Relaxed structures: I4/mmm In(110) on P63/mmc PtSn(10-10)

6 cells of In(110) on 3 of PtSn(10-10), with [1-1-1] along [1-21-3]; the film is strained by +4.4% and −2.1% in the plane and −2.0% along its normal. The learned potential PET-MAD placed the film on the substrate, for up to three pairs of terminations. DFT then relaxed up to 6 Å on each side of the interface, with the rest of the substrate held and the rest of the film rigid, and the same atoms of each slab alone.

The interface (In30Pt24Sn24), relaxed in r2SCAN+rVV10:
78
Lattice="4.1281 5.4663 0 -8.2561 5.4663 0 0 0 38.4" pbc="T T F"
Sn -0.001 1.37 7.066
Sn -4.129 6.836 7.066
Sn -0.001 6.836 7.066
Pt -2.067 2.757 8.123
Pt 2.061 2.757 8.123
Pt -6.196 5.452 8.126
Pt -2.068 5.452 8.126
Pt 2.06 5.452 8.126
Pt -2.067 8.223 8.123
Sn -4.129 4.101 9.26
Sn -0.001 4.101 9.26
Sn -4.129 9.567 9.26
Sn -2.062 1.369 10.458
Sn -6.19 6.836 10.458
Sn -2.062 6.836 10.458
Pt -4.129 2.734 11.639
Pt -0.001 2.734 11.639
Pt -4.13 5.465 11.637
Pt -0.002 5.466 11.637
Pt 4.126 5.465 11.637
Pt -4.129 8.2 11.639
Sn -6.192 4.1 12.813
Sn -2.064 4.1 12.813
Sn 2.064 4.1 12.813
Sn 0 1.367 14.004
Sn -4.128 6.833 14.004
Sn 0 6.833 14.004
Pt -2.06 2.728 15.202
Pt 2.055 2.731 15.191
Pt -6.183 5.464 15.175
Pt -2.054 5.47 15.19
Pt 2.054 5.474 15.201
Pt -2.059 8.189 15.204
Sn -4.133 9.582 16.321
Sn -4.12 4.098 16.359
Sn -0.005 4.117 16.396
Sn -6.213 6.813 17.541
Sn -2.047 6.803 17.585
Sn 2.064 6.827 17.593
Pt -4.16 8.179 18.642
Pt -4.114 5.437 18.746
Pt -4.129 10.924 18.725
Pt -0.005 2.735 18.755
Pt 0.013 8.181 18.754
Pt 0.011 5.466 18.854
Sn -2.081 9.532 19.845
Sn 2.095 4.083 19.927
Sn -2.065 4.103 19.955
In -4.519 6.832 21.024
In 0.115 1.387 21.124
In -0.086 6.806 21.226
In -2.479 8.385 22.514
In -2.078 2.942 22.687
In 2.901 4.363 22.731
In -6.191 5.777 23.209
In -1.927 5.864 24.044
In 0.485 4.175 24.315
In -4.327 3.573 24.452
In -0.55 1.211 24.609
In -4.422 7.655 24.784
In -1.14 3.545 26.886
In -3.892 5.367 26.886
In 0.924 6.278 26.886
In -6.644 7.189 26.886
In -1.828 8.1 26.886
In -4.58 9.922 26.886
In -0.797 1.261 29.17
In -3.549 3.083 29.17
In 1.267 3.995 29.17
In -6.301 4.906 29.17
In -1.485 5.817 29.17
In -4.237 7.639 29.17
In -1.142 3.542 31.482
In -3.894 5.364 31.482
In 0.922 6.275 31.482
In -6.646 7.186 31.482
In -1.83 8.097 31.482
In -4.582 9.919 31.482

The strained slab of I4/mmm In(110) alone (In30), relaxed in r2SCAN+rVV10:
30
Lattice="4.1281 5.4663 0 -8.2561 5.4663 0 0 0 22.4" pbc="T T F"
In 1.334 1.816 6.46
In -1.418 3.638 6.46
In 3.398 4.549 6.46
In -4.17 5.46 6.46
In 0.646 6.371 6.46
In -2.106 8.193 6.46
In -1.074 1.36 8.779
In -3.826 3.182 8.779
In 0.99 4.093 8.779
In -6.578 5.004 8.779
In -1.762 5.915 8.779
In -4.514 7.737 8.779
In 1.336 1.814 11.2
In -1.416 3.636 11.2
In 3.4 4.547 11.2
In -4.168 5.458 11.2
In 0.648 6.369 11.2
In -2.104 8.192 11.2
In -1.073 1.353 13.484
In -3.825 3.175 13.484
In 0.991 4.086 13.484
In -6.577 4.997 13.484
In -1.761 5.908 13.484
In -4.513 7.73 13.484
In 1.334 1.811 15.796
In -1.418 3.633 15.796
In 3.398 4.544 15.796
In -4.17 5.455 15.796
In 0.646 6.366 15.796
In -2.106 8.188 15.796
